Relaxed point defects in Sr5Bi3N (I4/mcm)

Each is one defect in a periodic cell, named by the atoms that it adds and removes. Nearby atoms may have rearranged, and its site needn't be the most stable one. Unless it was free, the lattice is the bulk crystal's, which may come from another functional.

One interstitial Ca atom (Bi18CaN6Sr30), relaxed in r2SCAN+rVV10:
55
Lattice="4.2926 4.2926 8.1658 -8.5851 8.5851 0 -12.8777 -4.2926 8.1658" pbc="T T T"
Sr -8.504 8.578 0.122
Sr -5.568 1.387 2.649
Sr -1.309 2.99 2.639
Sr -11.53 7.342 2.639
Sr -7.182 5.568 2.659
Bi -8.545 -0.013 4.097
N -4.252 0.066 4.098
N 0.022 4.213 4.144
N -8.502 4.259 4.114
Bi -8.549 8.583 4.062
N -4.323 8.601 4.143
Bi -4.263 4.275 4.233
Sr -5.655 -1.171 5.495
Sr -9.67 5.689 5.55
Sr -11.404 1.117 5.55
Sr -2.938 1.282 5.618
Sr 1.335 2.904 5.607
Sr -1.266 5.519 5.614
Sr -5.624 7.296 5.643
Sr -7.284 2.97 5.662
Sr -12.856 4.243 6.728
Sr -4.287 4.311 8.076
Bi -11.752 -1.125 8.228
Sr -8.576 -0.008 8.179
Bi -5.4 1.094 8.171
Bi -13.992 1.45 8.232
Bi -18.156 3.249 8.207
Bi -10.089 3.151 8.221
Bi -1.068 3.197 8.224
Bi -15.783 5.358 8.215
Bi -7.395 5.405 8.197
Bi 1.144 5.371 8.195
Bi -11.807 7.065 8.212
Bi -3.124 7.506 8.187
Bi -5.335 9.701 8.235
Sr -8.57 8.538 8.278
Ca -12.872 4.234 9.656
Sr -3.061 1.315 10.733
Sr -7.246 2.933 10.714
Sr -18.455 5.61 10.805
Sr -9.715 5.567 10.801
Sr -5.505 7.252 10.774
Sr -14.305 7.395 10.828
Sr -11.455 1.146 10.887
Sr -15.982 2.873 10.922
Bi -8.578 8.609 11.791
Bi -8.569 -0.007 12.325
N -8.497 4.203 12.271
N -12.937 8.647 12.257
Bi -12.865 4.25 12.656
Sr -11.682 7.269 13.655
Sr -5.604 1.358 13.782
Sr -9.789 2.971 13.804
Sr -15.898 5.612 13.774
Sr -12.815 4.31 16.24

One interstitial Ca atom (Bi18CaN6Sr30, charge +1, atomic moments summing to 0.5 μB), relaxed in r2SCAN+rVV10:
55
Lattice="4.2926 4.2926 8.1658 -8.5851 8.5851 0 -12.8777 -4.2926 8.1658" pbc="T T T"
Sr -4.353 4.285 0.31
Sr -8.61 8.547 0.351
Sr -5.711 1.26 2.679
Sr -1.539 2.784 2.671
Sr -7.306 5.587 2.658
Sr -11.656 7.199 2.68
N -4.321 0.008 4.106
N -8.597 4.293 4.103
Bi -4.337 4.322 4.084
Bi -8.586 8.56 4.079
N -0.243 4.066 4.158
Bi -8.573 0.025 4.336
Bi -12.87 4.339 4.328
Sr -5.547 7.36 5.502
Sr -11.616 1.29 5.601
Sr -3.004 1.314 5.552
Sr -7.296 3.022 5.59
Sr 1.275 2.96 5.567
Sr -9.866 5.601 5.585
Sr -1.344 5.587 5.566
Sr -5.586 -1.267 5.655
Sr -4.265 4.364 7.804
Sr -8.542 8.638 7.816
Bi -9.731 3.175 8.021
Bi -11.851 -1.193 8.142
Bi -3.181 7.539 8.142
Sr -8.625 0.041 8.189
Bi -14.086 1.044 8.16
Bi -5.345 1.165 8.205
Bi -18.279 3.206 8.185
Bi -1.137 3.182 8.224
Sr -12.867 4.269 8.183
Bi -16.09 5.396 8.156
Bi 1.045 5.354 8.173
Bi -7.299 5.601 8.167
Bi -11.744 7.54 8.193
Bi -5.364 9.729 8.158
Sr -11.981 0.911 10.723
Sr -6.849 3.222 10.699
Sr -9.678 6.064 10.695
Sr -14.201 7.281 10.708
Sr -15.853 3.048 10.782
Sr -18.437 5.648 10.778
Sr -5.596 7.298 10.79
Sr -11.58 9.914 10.889
Ca -9.952 2.969 11.007
Bi -8.714 0.151 12.061
Bi -12.767 4.178 12.072
N -8.617 4.292 12.09
N -17.087 4.408 12.249
N -12.949 8.531 12.264
Sr -5.665 1.266 13.733
Sr -15.801 5.695 13.731
Sr -11.629 7.223 13.727
Sr -9.914 2.979 13.98

One interstitial Ca atom (Bi36CaN12Sr60, charge +2), relaxed in r2SCAN+rVV10:
109
Lattice="4.2926 -12.8777 -8.1658 4.2926 12.8777 -8.1658 12.8777 -4.2926 8.1658" pbc="T T T"
Sr 8.574 0.011 -15.923
Sr 7.331 3.029 -13.655
Bi 8.613 0.004 -12.314
N 8.592 -4.267 -12.218
Sr 11.6 -1.324 -10.793
Sr 9.896 2.966 -10.789
Sr 7.352 5.662 -10.815
Sr 9.928 -5.539 -10.741
Sr 15.712 -3.08 -10.727
Sr 7.33 -2.941 -10.737
Sr 8.644 -8.58 -8.26
Bi 11.796 1.052 -8.173
Bi 7.471 3.19 -8.172
Bi 9.658 5.366 -8.192
Bi 5.341 7.507 -8.186
Sr 8.527 8.58 -8.166
Bi 5.429 -9.658 -8.095
Bi 11.841 -7.511 -8.1
Bi 7.496 -5.389 -8.135
Bi 16.062 -5.416 -8.104
Bi 9.678 -3.185 -8.138
Bi 18.248 -3.214 -8.142
Bi 14.007 -1.108 -8.147
Bi 5.381 -1.019 -8.131
Sr 8.588 0.012 -8.015
Sr 12.861 -4.3 -7.922
Sr 17.175 -0.01 -7.773
Sr 11.604 -9.944 -5.551
Sr 2.947 -1.267 -5.584
Sr 7.395 -11.553 -5.49
Sr 14.249 -7.334 -5.475
Sr 5.677 -7.243 -5.525
Sr 18.428 -5.699 -5.502
Sr 9.856 -5.637 -5.519
Sr 7.257 -2.996 -5.533
Sr 15.873 -3.041 -5.512
Sr 11.547 -1.318 -5.544
Sr 14.125 1.328 -5.53
Sr 5.557 1.366 -5.491
Sr 9.896 3.012 -5.541
Sr 7.207 5.582 -5.534
Sr 11.328 7.009 -5.535
Sr 3.005 7.306 -5.496
Sr 5.611 9.872 -5.536
Bi 13.015 -13.037 -4.257
Bi 8.518 8.581 -4.151
N 8.681 -12.915 -4.059
N 12.941 -8.701 -4.064
N 4.356 -8.543 -4.075
N 8.551 -4.319 -4.083
Bi 12.866 -4.323 -4.122
N 17.163 -4.343 -4.055
Bi 4.276 -4.237 -4.083
Bi 8.555 0.005 -4.11
N 12.855 -0.019 -4.094
Bi 17.194 0.026 -4.098
N 4.175 0.06 -4.081
N 8.606 4.342 -4.086
Bi 8.634 -8.619 -3.991
Bi 12.872 4.251 -3.996
N 12.576 8.311 -3.991
Bi 17.214 -8.55 -3.8
Bi 4.347 4.339 -3.811
Sr 18.53 -3.051 -2.652
Sr 5.538 -1.268 -2.654
Sr 14.181 -1.333 -2.685
Sr 11.532 1.294 -2.67
Sr 15.9 3.057 -2.678
Sr 10.009 -11.647 -2.601
Sr 18.482 -11.57 -2.571
Sr 11.623 -7.329 -2.646
Sr 7.226 -5.617 -2.635
Sr 15.832 -5.57 -2.553
Sr 9.856 -3.02 -2.644
Sr 2.897 1.301 -2.554
Sr 7.354 2.995 -2.595
Sr 9.847 5.682 -2.59
Sr 14.14 7.251 -2.584
Sr 14.179 -9.984 -2.541
Sr 15.895 -14.155 -2.296
Sr 17.227 0.024 -0.444
Sr 12.894 4.308 -0.398
Sr 8.577 -8.641 -0.211
Bi 11.876 -1.002 -0.168
Bi 9.615 -5.451 -0.058
Bi 7.411 -3.259 -0.073
Bi 11.793 -9.707 0.029
Sr 17.185 -8.532 -0.037
Bi 13.949 -7.468 -0.005
Bi 16.06 -3.135 -0.019
Bi 3.17 -1.072 0.017
Bi 5.409 1.079 -0.003
Bi 14.073 1.16 -0.001
Bi 9.729 3.181 0.009
Bi 16.058 5.419 0.004
Bi 16.097 -11.755 0.074
Sr 12.818 -4.261 0.092
Sr 8.608 -0.055 0.056
Sr 14.221 -9.763 2.648
Sr 11.492 -7.273 2.581
Sr 9.418 -3.401 2.611
Sr 5.593 -1.372 2.592
Sr 14.665 -1.116 2.601
Sr 11.764 1.771 2.606
Ca 11.534 -1.348 2.858
Bi 12.722 -4.152 3.88
N 12.865 -0.022 3.958
N 12.876 -8.456 4.069
Sr 14.154 -7.148 5.546
